Relaxed structures: Pnma GeSe(100) on R-3m RbHoS2(11-20)

6 cells of GeSe(100) on 2 of RbHoS2(11-20), with [02-1] along [2-201]; the film is strained by +1.6% and +0.4% in the plane and −0.4% along its normal. The learned potential PET-MAD placed the film on the substrate, for up to three pairs of terminations. DFT then relaxed up to 6 Å on each side of the interface, with the rest of the substrate held and the rest of the film rigid, and the same atoms of each slab alone.

The interface (60 Ge, 18 Ho, 18 Rb, 36 S and 60 Se atoms), relaxed in r2SCAN+rVV10:
192
Lattice="-4.6448 7.6049 0 -9.2895 -7.6049 0 0 0 57.6" pbc="T T F"
Rb -9.289 -7.603 6.834
Rb -6.966 0.002 6.834
S -6.796 -5.21 7.118
S -9.455 -2.39 7.118
S -4.474 2.395 7.118
S -7.133 5.215 7.118
Ho -11.61 -3.799 7.535
Ho -4.643 -3.799 7.535
Ho -8.127 -3.8 9.049
Ho -5.805 3.805 9.049
Rb -10.449 0.002 9.09
Rb -3.482 0.001 9.09
S -10.4 -5.357 9.23
S -5.855 -2.243 9.229
S -8.078 2.247 9.23
S -3.532 5.362 9.229
S -6.96 -5.256 11.203
S -9.295 -2.348 11.204
Rb -13.931 -0.001 11.244
Rb -6.964 -0.001 11.244
S -4.637 2.349 11.203
S -6.972 5.257 11.204
Ho -4.644 -3.801 11.281
Ho -2.322 3.804 11.281
S -10.451 -5.267 13.251
Ho -8.128 -3.802 13.251
S -5.806 -2.338 13.251
Rb -10.451 0 13.251
Rb -3.484 0 13.251
S -8.128 2.338 13.251
Ho -5.806 3.802 13.251
S -3.484 5.267 13.251
S -6.967 -5.267 15.262
Ho -4.645 -3.802 15.262
S -9.29 -2.338 15.262
Rb -6.967 0 15.262
Rb 0 0 15.262
S -4.645 2.338 15.262
Ho -2.322 3.802 15.262
S -6.967 5.267 15.262
S -10.451 -5.267 17.273
Ho -8.128 -3.802 17.273
S -5.806 -2.338 17.273
Rb -10.451 0 17.273
Rb -3.484 0 17.273
S -8.128 2.338 17.273
Ho -5.806 3.802 17.273
S -3.484 5.267 17.273
S -6.943 -5.28 19.247
S -9.317 -2.313 19.245
Ho -9.257 3.799 19.244
Rb -6.961 -0.003 19.307
S -4.65 2.352 19.29
Ho -2.348 3.805 19.268
S -6.952 5.233 19.298
Rb -4.639 7.582 19.301
Ho -8.132 -3.796 21.196
S -10.417 -5.279 21.265
S -5.788 -2.36 21.275
Rb -3.445 -0.028 21.308
S -8.128 2.255 21.342
Rb -10.521 0.042 21.423
Ho -5.769 3.78 21.429
S -3.473 5.299 21.375
S -9.268 -2.288 23.121
Ho -9.285 3.743 23.126
Ho -11.551 -3.862 23.205
S -4.433 2.322 23.197
S -7.067 -5.136 23.276
S -7.154 5.199 23.282
Rb -6.663 -0.07 23.432
Rb -0.23 0.009 23.462
Ge -8.018 -3.432 24.802
Se -9.969 -4.859 25.532
Ge -3.31 1.021 26.092
Se -9.285 3.152 26.141
Ge -3.302 4.75 26.123
Ge -7.513 5.034 26.217
Se -4.909 -0.91 26.327
Se -9.766 -0.66 26.336
Ge -11.897 0.853 26.326
Ge -7.869 1.076 26.259
Se -4.997 2.925 26.518
Se -4.641 6.772 26.58
Ge -9.974 -4.726 28.138
Se -11.714 -2.87 28.456
Se -7.321 -2.725 28.478
Se -2.487 1.069 28.543
Se -7.31 1.075 28.68
Ge -10.072 -0.883 28.836
Ge -5.632 -0.913 28.823
Se -11.764 1.138 28.796
Se -7.168 4.898 28.817
Ge -5.611 -4.402 28.926
Ge -5.529 2.95 29.021
Ge -5.491 6.789 29.055
Ge -8.963 -6.533 31.589
Ge -8.963 -2.731 31.589
Ge -4.318 -2.731 31.589
Ge -8.963 1.072 31.589
Ge -4.318 1.072 31.589
Ge -4.318 4.874 31.589
Se -7.27 -4.642 31.869
Se -11.915 -0.84 31.869
Se -7.27 -0.84 31.869
Se -2.625 -0.84 31.869
Se -7.27 2.963 31.869
Se -2.625 2.963 31.869
Se -9.594 -6.54 34.076
Se -9.594 -2.738 34.076
Se -4.949 -2.738 34.076
Se -9.594 1.064 34.076
Se -4.949 1.064 34.076
Se -4.949 4.867 34.076
Ge -6.645 -4.635 34.356
Ge -11.29 -0.833 34.356
Ge -6.645 -0.833 34.356
Ge -2 -0.833 34.356
Ge -6.645 2.97 34.356
Ge -2 2.97 34.356
Ge -7.77 -2.753 37.017
Ge -12.415 1.049 37.017
Ge -7.77 1.049 37.017
Ge -3.126 1.049 37.017
Ge -7.77 4.852 37.017
Ge -3.126 4.852 37.017
Se -9.464 -4.644 37.301
Se -9.464 -0.841 37.301
Se -4.819 -0.841 37.301
Se -9.464 2.961 37.301
Se -4.819 2.961 37.301
Se -4.819 6.763 37.301
Se -11.787 -2.745 39.502
Se -7.142 -2.745 39.502
Se -11.787 1.057 39.502
Se -7.142 1.057 39.502
Se -2.497 1.057 39.502
Se -7.142 4.859 39.502
Ge -10.092 -4.653 39.785
Ge -10.092 -0.85 39.785
Ge -5.447 -0.85 39.785
Ge -10.092 2.952 39.785
Ge -5.447 2.952 39.785
Ge -5.447 6.755 39.785
Ge -8.963 -6.533 42.446
Ge -8.963 -2.731 42.446
Ge -4.318 -2.731 42.446
Ge -8.963 1.072 42.446
Ge -4.318 1.072 42.446
Ge -4.318 4.874 42.446
Se -7.27 -4.642 42.726
Se -11.915 -0.84 42.726
Se -7.27 -0.84 42.726
Se -2.625 -0.84 42.726
Se -7.27 2.963 42.726
Se -2.625 2.963 42.726
Se -9.594 -6.54 44.933
Se -9.594 -2.738 44.933
Se -4.949 -2.738 44.933
Se -9.594 1.064 44.933
Se -4.949 1.064 44.933
Se -4.949 4.867 44.933
Ge -6.645 -4.635 45.213
Ge -11.29 -0.833 45.213
Ge -6.645 -0.833 45.213
Ge -2 -0.833 45.213
Ge -6.645 2.97 45.213
Ge -2 2.97 45.213
Ge -7.758 -2.743 48.007
Ge -12.402 1.06 48.007
Ge -7.758 1.06 48.007
Ge -3.113 1.06 48.007
Ge -7.758 4.862 48.007
Ge -3.113 4.862 48.007
Se -9.465 -4.643 48.233
Se -9.465 -0.841 48.233
Se -4.821 -0.841 48.233
Se -9.465 2.962 48.233
Se -4.821 2.962 48.233
Se -4.821 6.764 48.233
Se -11.774 -2.744 50.468
Se -7.13 -2.744 50.468
Se -11.774 1.059 50.468
Se -7.13 1.059 50.468
Se -2.485 1.059 50.468
Se -7.13 4.861 50.468
Ge -10.062 -4.644 50.692
Ge -10.062 -0.841 50.692
Ge -5.418 -0.841 50.692
Ge -10.062 2.961 50.692
Ge -5.418 2.961 50.692
Ge -5.418 6.763 50.692

The strained slab of Pnma GeSe(100) alone (60 Ge and 60 Se atoms), relaxed in r2SCAN+rVV10:
120
Lattice="-4.6448 7.6049 0 -9.2895 -7.6049 0 0 0 38.4" pbc="T T F"
Ge -7.704 -2.771 6.947
Ge -12.348 1.03 6.946
Ge -7.705 1.031 6.946
Ge -3.058 1.03 6.944
Ge -7.705 4.833 6.946
Ge -3.058 4.831 6.944
Se -9.411 -4.673 7.152
Se -9.413 -0.871 7.154
Se -4.768 -0.87 7.155
Se -9.414 2.931 7.154
Se -4.767 2.93 7.153
Se -4.766 6.732 7.153
Se -11.747 -2.77 9.405
Se -7.102 -2.769 9.408
Se -11.746 1.031 9.407
Se -7.103 1.031 9.407
Se -2.456 1.034 9.405
Se -7.102 4.836 9.407
Ge -10.036 -4.67 9.632
Ge -10.037 -0.87 9.635
Ge -5.393 -0.868 9.636
Ge -10.039 2.933 9.635
Ge -5.395 2.933 9.632
Ge -5.393 6.736 9.633
Ge -8.929 -6.555 12.389
Ge -8.929 -2.753 12.389
Ge -4.284 -2.753 12.389
Ge -8.929 1.05 12.389
Ge -4.284 1.05 12.389
Ge -4.284 4.852 12.389
Se -7.236 -4.664 12.669
Se -11.881 -0.862 12.669
Se -7.236 -0.862 12.669
Se -2.592 -0.862 12.669
Se -7.236 2.941 12.669
Se -2.591 2.941 12.669
Se -9.56 -6.563 14.876
Se -9.56 -2.76 14.876
Se -4.916 -2.76 14.876
Se -9.56 1.042 14.876
Se -4.916 1.042 14.876
Se -4.916 4.845 14.876
Ge -6.612 -4.657 15.156
Ge -11.256 -0.855 15.156
Ge -6.611 -0.855 15.156
Ge -1.967 -0.855 15.156
Ge -6.612 2.948 15.156
Ge -1.967 2.948 15.156
Ge -7.737 -2.775 17.818
Ge -12.382 1.027 17.818
Ge -7.737 1.027 17.818
Ge -3.092 1.027 17.818
Ge -7.737 4.83 17.818
Ge -3.092 4.83 17.818
Se -9.431 -4.666 18.101
Se -9.431 -0.864 18.101
Se -4.786 -0.864 18.101
Se -9.431 2.939 18.101
Se -4.786 2.939 18.101
Se -4.786 6.741 18.101
Se -11.753 -2.768 20.302
Se -7.108 -2.768 20.302
Se -11.753 1.035 20.302
Se -7.108 1.035 20.302
Se -2.463 1.035 20.302
Se -7.108 4.837 20.302
Ge -10.058 -4.675 20.585
Ge -10.058 -0.873 20.585
Ge -5.413 -0.873 20.585
Ge -10.058 2.93 20.585
Ge -5.413 2.93 20.585
Ge -5.413 6.732 20.585
Ge -8.929 -6.555 23.246
Ge -8.929 -2.753 23.246
Ge -4.284 -2.753 23.246
Ge -8.929 1.05 23.246
Ge -4.284 1.05 23.246
Ge -4.284 4.852 23.246
Se -7.236 -4.664 23.526
Se -11.881 -0.862 23.526
Se -7.236 -0.862 23.526
Se -2.592 -0.862 23.526
Se -7.236 2.941 23.526
Se -2.591 2.941 23.526
Se -9.56 -6.563 25.733
Se -9.56 -2.76 25.733
Se -4.916 -2.76 25.733
Se -9.56 1.042 25.733
Se -4.916 1.042 25.733
Se -4.916 4.845 25.733
Ge -6.612 -4.657 26.013
Ge -11.256 -0.855 26.013
Ge -6.611 -0.855 26.013
Ge -1.967 -0.855 26.013
Ge -6.612 2.948 26.013
Ge -1.967 2.948 26.013
Ge -7.724 -2.765 28.807
Ge -12.369 1.037 28.807
Ge -7.724 1.037 28.807
Ge -3.08 1.037 28.807
Ge -7.724 4.84 28.807
Ge -3.079 4.84 28.807
Se -9.432 -4.666 29.033
Se -9.432 -0.863 29.033
Se -4.787 -0.863 29.033
Se -9.432 2.939 29.033
Se -4.787 2.939 29.033
Se -4.787 6.742 29.033
Se -11.741 -2.766 31.268
Se -7.096 -2.766 31.268
Se -11.741 1.037 31.268
Se -7.096 1.037 31.268
Se -2.451 1.037 31.268
Se -7.096 4.839 31.268
Ge -10.029 -4.666 31.492
Ge -10.029 -0.864 31.492
Ge -5.384 -0.864 31.492
Ge -10.029 2.939 31.492
Ge -5.384 2.939 31.492
Ge -5.384 6.741 31.492
